Relaxed surfaces of SnSe (Cmcm)

Miller indices refer to the conventional cell with roughly a = 4.3 Å, b = 12.0 Å, c = 4.3 Å. A slab's termination, or an adsorbate's site, needn't be the most stable one. Unless it was free, the lattice is the bulk crystal's, which may come from another functional.

A (010) slab (6 Se and 6 Sn atoms), relaxed in r2SCAN+rVV10 with the first 4 atoms held:
12
Lattice="4.26 0 0 0 4.2566 0 0 0 28.9425" pbc="T T F"
Sn 3.195 2.128 13
Se 1.065 0 13.203
Se 3.195 2.128 15.74
Sn 1.065 0 15.943
Sn 3.195 0 7.115
Se 1.065 2.128 7.313
Se 3.195 0 9.802
Sn 1.065 2.128 10.008
Sn 3.195 0 18.934
Se 1.065 2.128 19.141
Se 3.195 0 21.63
Sn 1.065 2.128 21.827

A (010) slab (8 Se and 8 Sn atoms), relaxed in r2SCAN+rVV10 with the first 4 atoms held:
16
Lattice="4.26 0 0 0 4.2566 0 0 0 34.8022" pbc="T T F"
Se 3.195 2.128 15.74
Sn 1.065 0 15.943
Sn 3.195 0 18.859
Se 1.065 2.128 19.063
Sn 3.195 0 7.156
Se 1.065 2.128 7.344
Se 3.195 0 9.841
Sn 1.065 2.128 10.037
Sn 3.195 2.128 13.038
Se 1.065 0 13.242
Se 3.195 0 21.56
Sn 1.065 2.128 21.765
Sn 3.195 2.128 24.765
Se 1.065 0 24.961
Se 3.195 2.128 27.458
Sn 1.065 0 27.646
